Relaxed structures from a DFT study of an O vacancy near the interface of Al2O3 on cation-terminated In0.5Ga0.5As(001)

They can include metastable forms and reference structures, such as a clean host or a free molecule. Learned potentials proposed many of the starting structures, and made any amorphous part.

A reaction's end (Al58As48Ga28H4In28O97, charge +2), relaxed in r2SCAN:
263
Lattice="11.849 0 0 0 11.7451 0 0.4268 0.5867 31.418" pbc="T T T"
In 0.52 0.068 0.144
In 6.482 5.702 0.12
O 7.913 10.636 0.072
Ga 9.104 3.12 0.194
Ga 2.74 3.307 0.313
In 11.401 6.693 0.336
In 6.135 0.055 0.44
Ga 2.959 9.168 0.898
Ga 8.965 9.318 0.859
As 4.403 4.74 1.567
As 7.657 1.778 1.691
As 10.292 4.726 1.677
As 7.561 7.507 1.792
As 1.723 1.669 1.864
As 1.575 7.478 1.85
As 10.566 10.775 1.905
As 4.462 10.639 2.031
In 5.96 3.263 3.121
In 0.08 3.225 3.152
Ga 3.107 6.084 3.235
Ga 9.045 0.366 3.264
Ga 8.913 6.084 3.278
In 6.024 8.981 3.342
Ga 3.041 0.346 3.435
In 0.118 9.119 3.354
As 4.492 1.799 4.746
As 10.338 1.844 4.73
As 1.712 4.631 4.665
As 7.551 4.637 4.712
As 10.329 7.575 4.696
As 7.673 10.545 4.659
As 4.353 7.592 4.752
As 1.716 10.552 4.819
In 0.118 6.124 6.149
In 6.066 0.246 6.166
In 11.915 0.315 6.188
Ga 3.067 3.215 6.188
Ga 8.949 3.229 6.205
In 5.999 6.136 6.194
Ga 8.988 9.07 6.161
Ga 3.049 9.077 6.256
As 1.696 1.755 7.646
As 10.347 4.68 7.634
As 7.608 7.625 7.631
As 10.336 10.544 7.626
As 7.622 1.73 7.66
As 4.41 4.671 7.658
As 1.675 7.596 7.663
As 4.446 10.552 7.653
Ga 3.058 0.272 9.097
Ga 8.986 0.253 9.109
In 6.014 3.202 9.119
In 11.929 3.202 9.121
Ga 3.05 6.131 9.108
Ga 8.985 6.154 9.083
In 6.012 9.07 9.131
In 11.912 9.073 9.109
As 1.669 10.551 10.547
As 4.414 1.735 10.572
As 10.348 1.71 10.585
As 1.669 4.699 10.568
As 7.625 4.696 10.556
As 4.423 7.566 10.579
As 10.339 7.583 10.582
As 7.625 10.532 10.576
In 6.057 0.295 12.021
Ga 3.035 3.225 11.99
Ga 8.988 3.223 12.005
Ga 3.006 9.036 11.963
Ga 8.959 9.032 12.029
In 11.938 0.241 12.073
In 6.049 6.137 12.079
In 11.942 6.14 12.083
As 4.407 10.492 13.344
As 1.664 1.81 13.471
As 7.628 1.804 13.488
As 10.358 4.636 13.534
As 4.41 4.65 13.487
As 1.665 7.645 13.547
As 10.312 10.471 13.495
As 7.653 7.582 13.584
Ga 3.083 12.002 14.714
Ga 8.989 0.279 14.87
Ga 3.054 6.126 14.919
In 5.974 9.121 14.896
In 5.958 3.178 14.995
Ga 9.024 6.057 15.049
In 11.927 3.201 15.07
In 11.791 8.97 15.058
As 1.622 10.678 16.167
As 4.471 1.466 16.322
As 7.465 10.745 16.298
As 4.478 7.556 16.389
As 10.377 1.567 16.466
As 7.65 4.523 16.498
As 1.758 4.699 16.461
As 10.386 7.406 16.689
Ga 2.873 9.045 17.417
Ga 8.747 9.068 17.47
Ga 3.039 2.918 17.601
In 6.413 6.414 17.746
In 0.483 0.502 17.93
Ga 8.904 2.838 17.944
In 6.085 0.396 18.225
O 1.517 7.973 18.17
In 0.519 6.143 18.299
O 7.364 8.129 18.369
O 1.58 2.173 18.602
O 7.877 1.503 18.861
O 4.321 3.336 18.914
H 9.681 3.675 19
O 2.749 10.034 19.088
O 8.742 10.108 19.125
O 3.355 6.014 19.518
O 4.348 0.689 19.576
Al 1.339 8.931 19.614
O 5.674 10.18 19.646
Al 4.581 4.844 19.746
Al 7.182 9.275 19.713
O 6.086 5.811 19.771
O 11.47 9.33 19.817
O 0.667 4.665 19.851
O 11.716 11.758 19.881
Al 10.214 10.643 20.02
Al 1.133 3.003 20.096
Al 4.022 10.775 20.101
Al 4.37 2.26 20.502
O 11.915 7.047 20.56
Al 8.046 1.513 20.655
O 6.29 2.228 20.821
O 9.651 0.488 21.041
O 11.487 2.535 20.975
Al 3.123 6.81 21.003
O 2.358 8.349 20.961
O 2.61 2.944 21.067
O 7.245 8.188 21.179
O 4.773 4.04 21.343
Al 6.231 6.69 21.322
Al 0.455 5.566 21.35
Al 11.061 8.403 21.36
Al 11.484 0.811 21.488
O 8.583 3.112 21.483
O 9.626 9.713 21.486
O 7.316 11.873 21.683
Al 6.714 3.703 21.85
O 3.219 10.674 21.8
Al 10.281 3.368 22.045
O 2.182 5.671 22.047
O 4.599 6.912 21.984
O 4.301 1.27 22.126
O 10.933 5.002 22.336
O 1.219 0.948 22.399
Al 5.993 1.072 22.447
Al 3.143 4.064 22.41
O 6.93 5.441 22.388
O 9.957 7.49 22.481
Al 8.511 8.53 22.463
O 0.419 9.162 22.466
Al 2.255 9.275 22.473
Al 8.926 11.306 22.504
Al 2.891 0.43 22.776
O 10.925 11.518 23.201
O 6.539 2.67 23.268
O 10.871 2.537 23.517
O 8.817 0.921 23.646
O 1.665 3.735 23.58
O 2.994 8.109 23.639
O 8.431 9.965 23.571
O 4.249 4.705 23.703
Al 10.244 6.22 23.687
Al 1.054 2.09 23.812
Al 3.887 6.526 23.764
Al 11.909 10.2 23.842
H 8.898 5.253 23.883
O 7.676 7.668 23.879
Al 7.187 6.003 24.084
O 1.861 10.309 24.114
O 6.187 12.167 24.239
O 2.799 1.324 24.339
Al 7.446 1.676 24.342
O 11.933 6.367 24.382
Al 10.365 1.035 24.508
Al 1.31 5.111 24.667
O 5.415 6.73 24.706
Al 7.966 9.072 24.977
H 10.458 3.54 25.11
Al 2.485 8.953 25.11
O 12.059 1.374 25.18
O 2.738 5.946 25.23
O 11.088 9.395 25.177
Al 5.116 4.604 25.261
O 6.964 4.704 25.315
O 9.733 7.106 25.345
O 6.265 9.564 25.347
O 8.228 2.279 25.703
Al 11.575 7.636 25.698
Al 6.026 11.277 25.757
Al 3.687 1.502 25.871
Al 5.427 8.108 25.904
O 4.683 3.023 25.995
O 10.224 3.949 25.977
O 9.768 11.988 26.118
O 1.339 8.292 26.241
O 3.796 8.695 26.241
Al 8.331 3.889 26.348
O 1.134 4.298 26.259
O 8.666 9.473 26.538
O 4.563 11.839 26.498
Al 10.369 10.324 26.598
Al 0.733 1.042 26.783
O 4.597 5.367 26.895
Al 2.689 5.12 26.999
Al 9.48 6.635 27.048
O 12.169 11.144 26.991
O 2.373 1.523 27.098
O 11.252 6.565 27.141
O 6.588 7.466 27.085
O 6.976 12.004 27.107
Al 8.495 1.197 27.201
Al 11.585 3.775 27.176
O 8.577 5.222 27.487
Al 2.681 8.087 27.632
O 11.488 2.092 27.767
Al 4.841 3.686 27.803
O 8.198 2.882 27.978
O 2.011 6.446 27.993
Al 7.675 8.838 28.001
O 10.907 9.427 28.133
O 3.1 3.819 28.206
Al 5.601 6.384 28.195
Al 5.437 12.108 28.328
O 8.953 7.547 28.418
O 6.1 9.724 28.405
O 4.909 2.086 28.456
Al 12.223 6.249 28.548
O 4.22 7.575 28.489
Al 0.464 10.37 28.538
O 6.112 4.694 28.673
O 2.041 9.507 28.687
O 9.251 0.641 28.818
Al 3.074 1.939 28.751
O 11.879 4.523 28.757
Al 7.836 4.339 28.884
O 3.721 11.892 29.11
Al 10.815 1.324 29.259
O 8.569 9.69 29.326
Al 10.047 8.539 29.429
Al 5.272 8.619 29.464
O 11.53 7.271 29.719
Al 8.15 11.299 29.738
O 11.853 11.682 29.685
O 6.31 7.203 29.768
Al 3.071 10.473 29.789
O 6.556 12.076 29.781
O 1.674 2.094 29.878
Al 0.69 3.547 30.119
O 10.894 2.679 30.512
O 8.291 4.698 30.547
O 4.253 9.422 30.613
H 4.12 3.191 30.705
O 1.562 4.634 31.142
O 10.412 8.85 31.161
O 2.18 10.759 31.267

A reaction's end (Al58As48Ga28H4In28O97, charge +2), relaxed in r2SCAN:
263
Lattice="11.849 0 0 0 11.7451 0 0.4268 0.5867 31.418" pbc="T T T"
In 0.492 0.051 0.114
In 6.44 5.65 0.145
O 7.855 10.508 0.064
Ga 9.071 3.065 0.202
In 11.388 6.593 0.224
Ga 2.648 3.296 0.257
In 6.132 11.729 0.463
Ga 8.967 9.219 0.815
Ga 2.938 9.125 0.911
As 4.352 4.694 1.554
As 7.639 1.721 1.7
As 10.279 4.687 1.658
As 1.698 1.649 1.839
As 1.536 7.416 1.803
As 7.549 7.454 1.791
As 10.54 10.722 1.856
As 4.443 10.594 2.046
In 0.069 3.201 3.142
In 5.936 3.23 3.104
Ga 9.043 0.314 3.249
Ga 3.086 6.056 3.214
Ga 8.913 6.047 3.267
In 6.028 8.946 3.341
In 0.105 9.08 3.308
Ga 3.025 0.331 3.416
As 4.478 1.777 4.74
As 10.33 1.811 4.712
As 1.699 4.613 4.659
As 7.54 4.605 4.696
As 4.341 7.564 4.738
As 10.324 7.555 4.681
As 7.669 10.518 4.659
As 1.697 10.524 4.788
In 0.12 6.12 6.138
In 6.069 0.238 6.156
In 11.919 0.299 6.171
Ga 3.066 3.208 6.18
Ga 8.949 3.208 6.188
In 6.001 6.121 6.178
Ga 3.048 9.069 6.233
Ga 8.996 9.054 6.154
As 1.698 1.746 7.635
As 10.348 4.673 7.618
As 7.611 7.615 7.62
As 4.446 10.546 7.638
As 10.342 10.538 7.62
As 7.625 1.722 7.656
As 4.414 4.665 7.654
As 1.68 7.594 7.654
Ga 3.073 0.279 9.086
Ga 9.001 0.257 9.103
In 6.031 3.209 9.113
In 11.945 3.212 9.105
Ga 3.064 6.14 9.101
Ga 9 6.156 9.071
In 6.028 9.079 9.116
In 11.933 9.084 9.102
As 1.69 10.566 10.545
As 4.43 1.743 10.568
As 10.368 1.724 10.576
As 1.683 4.71 10.564
As 7.644 4.707 10.551
As 4.441 7.583 10.572
As 10.356 7.597 10.573
As 7.639 10.542 10.573
In 6.081 0.316 12.021
Ga 3.062 3.245 11.984
Ga 9.02 3.246 11.996
Ga 3.042 9.067 11.961
Ga 8.986 9.053 12.024
In 11.969 0.271 12.067
In 6.078 6.165 12.067
In 11.971 6.173 12.076
As 4.444 10.515 13.363
As 1.699 1.833 13.475
As 7.66 1.834 13.479
As 4.439 4.684 13.476
As 10.383 4.675 13.529
As 1.703 7.681 13.542
As 10.34 10.504 13.489
As 7.675 7.614 13.584
Ga 3.124 0.291 14.731
Ga 9.028 0.323 14.866
Ga 3.108 6.179 14.913
In 6.016 9.153 14.923
In 6.007 3.23 14.976
Ga 9.039 6.09 15.043
In 11.851 9.036 15.047
In 11.98 3.264 15.054
As 1.679 10.716 16.203
As 4.543 1.517 16.315
As 7.517 10.789 16.313
As 10.412 1.64 16.437
As 1.809 4.772 16.446
As 4.538 7.58 16.429
As 7.667 4.579 16.515
As 10.41 7.476 16.661
Ga 2.928 9.069 17.448
Ga 8.804 9.139 17.508
Ga 3.146 3.013 17.566
In 6.476 6.459 17.845
In 0.514 0.6 17.895
Ga 8.942 2.893 17.932
In 6.136 0.439 18.232
In 0.49 6.242 18.228
O 1.553 8.031 18.225
O 7.427 8.19 18.409
O 1.675 2.259 18.527
O 7.929 1.551 18.87
O 4.388 3.421 18.937
H 9.712 3.762 18.965
O 2.848 10.048 19.131
O 8.826 10.159 19.172
O 3.535 6.136 19.546
O 4.396 0.737 19.588
Al 1.419 9.005 19.663
O 5.758 10.254 19.69
O 0.823 4.828 19.793
Al 4.695 4.911 19.8
Al 7.254 9.329 19.758
O 11.703 11.905 19.817
O 6.241 5.816 19.908
O 11.588 9.448 19.941
Al 1.241 3.146 19.977
Al 10.29 10.725 20.084
Al 4.098 10.82 20.138
Al 4.415 2.319 20.5
O 11.797 7.076 20.599
Al 8.06 1.594 20.659
O 11.53 2.724 20.706
O 6.317 2.313 20.831
O 2.65 3.012 21.045
Al 3.211 6.863 21.046
O 2.359 8.36 21.029
O 9.739 0.561 21.122
O 7.292 8.248 21.217
Al 0.493 5.63 21.325
Al 11.526 1.071 21.403
O 8.616 3.188 21.432
O 4.815 4.114 21.401
Al 11.07 8.461 21.42
Al 6.33 6.73 21.47
O 9.682 9.756 21.539
O 7.389 11.985 21.714
O 3.267 10.678 21.842
Al 10.332 3.378 21.91
Al 6.737 3.8 21.893
O 2.204 5.724 22.045
O 4.327 1.319 22.117
O 4.661 6.941 22.068
O 1.245 0.913 22.303
Al 6.023 1.139 22.448
Al 3.148 4.115 22.423
O 10.943 5.005 22.361
Al 8.517 8.64 22.511
Al 2.265 9.298 22.543
O 7.088 5.514 22.575
O 9.928 7.532 22.567
O 0.436 9.112 22.573
Al 9.01 11.446 22.593
Al 2.912 0.469 22.725
O 11.056 2.211 23.058
O 6.54 2.728 23.275
O 1.622 3.749 23.538
O 10.817 11.391 23.491
H 8.873 3.911 23.618
Al 10.306 6.197 23.628
O 8.346 10.123 23.55
O 8.839 1.117 23.71
Al 1.017 2.072 23.724
O 3.054 8.175 23.722
O 4.224 4.734 23.751
Al 3.905 6.558 23.842
O 7.592 7.852 23.897
Al 11.878 10.117 23.95
H 9.405 3.845 24.146
O 6.179 0.46 24.235
O 1.829 10.327 24.189
O 2.735 1.333 24.295
Al 7.257 6.159 24.35
Al 7.401 1.743 24.391
O 11.895 6.418 24.414
Al 10.377 1.042 24.564
Al 1.266 5.084 24.671
O 5.418 6.793 24.777
Al 7.782 9.281 24.923
O 9.112 6.226 25.02
O 11.993 1.573 25.196
O 2.664 5.971 25.233
Al 2.573 9.057 25.183
O 11.002 9.187 25.213
Al 5.141 4.528 25.265
O 6.938 4.673 25.34
O 6.122 9.645 25.366
Al 11.801 7.668 25.733
Al 3.592 1.5 25.849
Al 5.933 11.355 25.767
O 7.905 2.213 25.904
O 4.62 2.978 25.99
Al 5.399 8.143 25.974
O 10.079 3.844 26.088
O 1.063 4.292 26.248
O 9.704 11.975 26.156
O 1.417 8.372 26.297
O 3.804 8.726 26.367
Al 8.344 3.803 26.452
O 8.587 9.44 26.462
O 4.447 11.837 26.462
Al 10.274 10.272 26.583
Al 0.665 1.015 26.757
O 4.557 5.313 26.884
Al 9.322 6.404 26.881
O 11.097 6.607 26.942
O 12.143 11.088 26.878
Al 2.63 5.087 26.985
O 2.299 1.496 27.084
Al 11.462 3.645 27.076
O 6.552 7.404 27.083
O 6.872 11.923 27.187
Al 8.395 1.138 27.294
O 8.356 5.163 27.595
Al 2.672 8.049 27.7
O 11.451 2 27.797
Al 4.764 3.643 27.806
O 1.893 6.428 27.933
Al 7.632 8.736 27.958
O 10.859 9.427 28.105
O 8.224 2.778 28.163
O 3.023 3.784 28.187
Al 5.575 6.3 28.205
O 8.968 7.501 28.199
Al 12.073 6.179 28.385
O 6.058 9.613 28.396
Al 5.368 12.078 28.37
O 4.835 2.047 28.47
O 4.173 7.463 28.548
Al 0.433 10.355 28.473
Al 3 1.9 28.737
O 11.774 4.47 28.655
O 6.003 4.606 28.738
O 1.99 9.467 28.715
O 9.197 12.233 28.848
Al 7.728 4.234 28.974
O 3.652 11.843 29.096
Al 10.735 1.255 29.259
Al 10.006 8.441 29.338
O 8.503 9.546 29.312
Al 5.245 8.536 29.487
O 11.425 7.171 29.603
O 11.845 11.646 29.639
Al 8.067 11.155 29.735
O 6.31 7.133 29.765
Al 3.027 10.429 29.81
O 6.486 11.978 29.811
O 1.629 2.078 29.88
Al 0.606 3.525 30.036
O 10.836 2.633 30.495
O 8.206 4.651 30.62
O 4.22 9.373 30.613
H 4.055 3.219 30.658
O 1.466 4.62 31.077
O 10.39 8.759 31.086
O 2.168 10.743 31.295

A reaction's end (Al58As48Ga28H4In28O97, charge +2), relaxed in r2SCAN:
263
Lattice="11.849 0 0 0 11.7451 0 0.4268 0.5867 31.418" pbc="T T T"
O 7.978 10.571 0.026
In 0.459 0.124 0.058
In 6.486 5.588 0.051
Ga 9.098 3.109 0.213
Ga 2.611 3.37 0.232
In 11.505 6.489 0.259
In 6.204 11.716 0.415
Ga 2.941 9.146 0.808
Ga 9.033 9.245 0.842
As 4.376 4.714 1.531
As 7.648 1.742 1.682
As 10.272 4.697 1.706
As 7.546 7.464 1.718
As 1.69 1.684 1.798
As 1.59 7.447 1.795
As 10.577 10.763 1.884
As 4.46 10.594 1.96
In 5.936 3.234 3.095
In 0.068 3.196 3.167
Ga 3.126 6.081 3.21
Ga 9.043 0.323 3.255
Ga 8.89 6.081 3.256
In 6.023 8.942 3.294
In 0.119 9.091 3.308
Ga 3.035 0.34 3.356
As 1.713 4.629 4.645
As 7.655 10.514 4.641
As 4.472 1.772 4.718
As 10.324 1.811 4.73
As 7.536 4.618 4.688
As 4.361 7.58 4.742
As 10.323 7.564 4.672
As 1.72 10.541 4.767
In 6.057 0.232 6.149
In 0.114 6.118 6.135
Ga 8.988 9.058 6.15
In 11.923 0.288 6.174
Ga 3.06 3.204 6.171
Ga 8.94 3.219 6.194
In 6 6.119 6.189
Ga 3.052 9.08 6.232
As 1.693 1.744 7.639
As 10.343 4.674 7.626
As 1.674 7.597 7.648
As 7.609 7.614 7.628
As 10.334 10.534 7.623
As 7.611 1.721 7.652
As 4.404 4.659 7.654
As 4.442 10.547 7.65
Ga 3.058 0.271 9.102
Ga 8.984 0.253 9.108
In 6.014 3.199 9.123
In 11.93 3.201 9.117
Ga 3.046 6.132 9.104
Ga 8.989 6.151 9.088
In 6.016 9.069 9.13
In 11.917 9.07 9.112
As 4.412 1.735 10.585
As 10.348 1.713 10.59
As 1.665 4.702 10.576
As 7.629 4.693 10.566
As 4.422 7.571 10.583
As 10.344 7.585 10.594
As 7.622 10.537 10.587
As 1.669 10.553 10.56
In 6.056 0.303 12.046
Ga 3.033 3.228 12.005
Ga 8.997 3.228 12.025
Ga 3.014 9.045 11.983
Ga 8.967 9.044 12.042
In 11.94 0.251 12.087
In 6.053 6.144 12.083
In 11.946 6.147 12.104
As 4.403 10.509 13.382
As 1.66 1.819 13.5
As 7.639 1.812 13.516
As 4.416 4.657 13.495
As 10.315 10.489 13.521
As 10.365 4.644 13.568
As 7.656 7.593 13.592
As 1.674 7.655 13.572
Ga 3.071 12.016 14.765
Ga 9.002 0.299 14.918
Ga 3.066 6.128 14.94
In 5.994 9.141 14.916
In 5.975 3.206 15.012
In 11.941 3.219 15.118
Ga 9.018 6.074 15.071
In 11.815 9.007 15.084
As 1.613 10.712 16.247
As 4.494 1.492 16.346
As 7.481 10.752 16.347
As 4.502 7.571 16.406
As 10.374 1.597 16.531
As 7.637 4.565 16.543
As 1.779 4.724 16.501
As 10.377 7.451 16.702
Ga 2.897 9.053 17.434
Ga 3.086 2.944 17.641
Ga 8.774 9.119 17.564
In 6.437 6.486 17.81
In 0.444 0.517 18.045
Ga 8.873 2.863 17.995
In 6.079 0.403 18.25
O 1.539 7.991 18.199
In 0.465 6.2 18.288
O 7.413 8.17 18.491
O 1.657 2.15 18.629
O 7.814 1.549 18.938
O 4.362 3.362 18.985
H 9.62 3.724 19.053
O 2.837 10.008 19.13
O 8.792 10.169 19.21
O 4.359 0.711 19.646
O 3.444 6.088 19.616
Al 1.391 8.962 19.638
O 0.795 4.695 19.79
Al 4.633 4.884 19.8
O 6.122 5.88 19.834
Al 7.257 9.326 19.834
O 5.752 10.249 19.752
O 11.558 9.353 19.925
O 11.691 11.791 19.991
Al 1.184 3.021 20.082
Al 10.262 10.631 20.172
Al 4.066 10.787 20.162
O 11.787 6.987 20.524
Al 4.351 2.272 20.576
Al 8.047 1.493 20.72
O 11.477 2.572 20.803
O 6.276 2.188 20.992
O 2.318 8.326 21.016
O 9.614 0.532 21.124
O 2.652 3.021 21.105
Al 3.209 6.857 21.115
Al 0.529 5.57 21.284
O 7.265 8.259 21.321
O 4.849 4.085 21.409
Al 6.264 6.777 21.388
Al 11.037 8.325 21.415
O 8.561 3.114 21.509
O 9.673 9.555 21.518
Al 11.461 0.92 21.618
Al 6.735 3.701 21.843
O 3.228 10.645 21.829
O 7.375 11.975 21.921
Al 10.323 3.371 21.95
O 2.181 5.718 22.062
O 4.67 6.976 22.122
O 4.292 1.26 22.22
O 11.069 4.948 22.296
O 7.104 5.434 22.259
O 1.279 0.987 22.362
Al 3.136 4.173 22.446
Al 2.201 9.272 22.502
Al 5.977 1.091 22.559
O 9.88 7.379 22.622
Al 8.556 8.597 22.606
O 0.385 9.015 22.596
H 7.984 5.426 22.71
Al 9.024 11.597 22.756
Al 2.864 12.119 22.824
O 10.879 11.489 23.098
O 11.072 2.345 23.212
O 6.422 2.915 23.495
H 9.056 4.711 23.513
O 1.723 3.764 23.632
Al 10.208 5.955 23.628
O 8.474 10.151 23.624
O 4.287 4.854 23.732
O 3.001 8.238 23.729
Al 1.082 2.1 23.781
Al 11.794 10.21 23.82
O 8.863 1.307 23.856
O 1.772 10.458 24.049
Al 3.948 6.68 24.054
O 7.698 7.867 24.116
O 6.207 0.584 24.343
O 2.788 1.299 24.37
O 11.799 6.372 24.436
Al 7.413 1.851 24.585
Al 5.45 4.003 24.699
Al 1.269 5.141 24.692
Al 10.357 1.707 24.824
Al 7.844 9.389 25.02
O 5.268 7.26 25.067
Al 2.525 9.239 25.104
O 12.11 1.519 25.239
O 6.917 4.883 25.214
Al 6.98 6.656 25.183
O 11.005 9.359 25.2
O 2.668 6.032 25.257
O 9.138 6.111 25.379
O 6.204 9.773 25.483
Al 11.753 7.747 25.631
O 10.282 3.442 25.669
Al 8.626 4.254 25.808
Al 5.976 11.451 25.847
Al 3.598 1.499 25.907
O 4.738 2.92 25.895
O 7.89 2.585 26.066
O 9.718 12.173 26.134
O 1.408 8.409 26.166
O 1.071 4.389 26.282
O 3.672 9.27 26.377
Al 5.289 8.534 26.489
O 8.692 9.481 26.561
O 4.524 11.928 26.603
Al 10.323 10.443 26.681
Al 0.69 1.053 26.85
O 6.861 7.255 26.935
Al 11.474 3.68 27.029
Al 2.744 5.2 26.979
O 4.595 5.354 26.961
O 11.217 6.748 26.994
O 12.071 11.153 27.013
Al 9.507 6.394 27.105
O 2.334 1.517 27.153
O 6.931 12.113 27.179
Al 8.501 1.213 27.321
O 8.941 4.801 27.516
Al 4.891 3.7 27.64
Al 2.609 8.242 27.564
O 11.451 2.08 27.813
Al 5.732 6.194 28.047
O 2.011 6.558 27.966
O 4.352 7.659 28.032
Al 7.81 8.655 27.956
O 3.108 3.815 28.102
O 6.134 9.381 28.084
O 10.831 9.448 28.217
O 6.39 4.515 28.404
Al 12.203 6.24 28.402
O 9.008 7.366 28.416
Al 5.397 12.254 28.373
O 4.925 2.191 28.504
O 11.783 4.537 28.613
Al 12.188 10.457 28.632
O 8.787 2.451 28.663
O 1.942 9.579 28.694
O 9.301 11.883 28.661
Al 3.059 2.056 28.768
Al 8.053 4.044 28.862
Al 10.463 1.443 29.213
O 3.724 11.978 29.15
Al 5.253 8.496 29.34
Al 10.075 8.409 29.467
O 8.415 9.388 29.455
O 6.145 7.003 29.664
O 11.502 7.162 29.656
Al 3.047 10.527 29.732
Al 8.138 11.071 29.71
O 6.518 11.838 29.75
O 11.738 11.827 29.692
O 1.678 2.2 29.892
Al 0.582 3.587 30.016
O 4.223 9.364 30.426
O 10.857 2.717 30.546
O 8.29 4.657 30.528
H 4.032 3.37 30.596
O 1.433 4.74 31.034
O 10.495 8.764 31.167
O 2.18 10.794 31.224
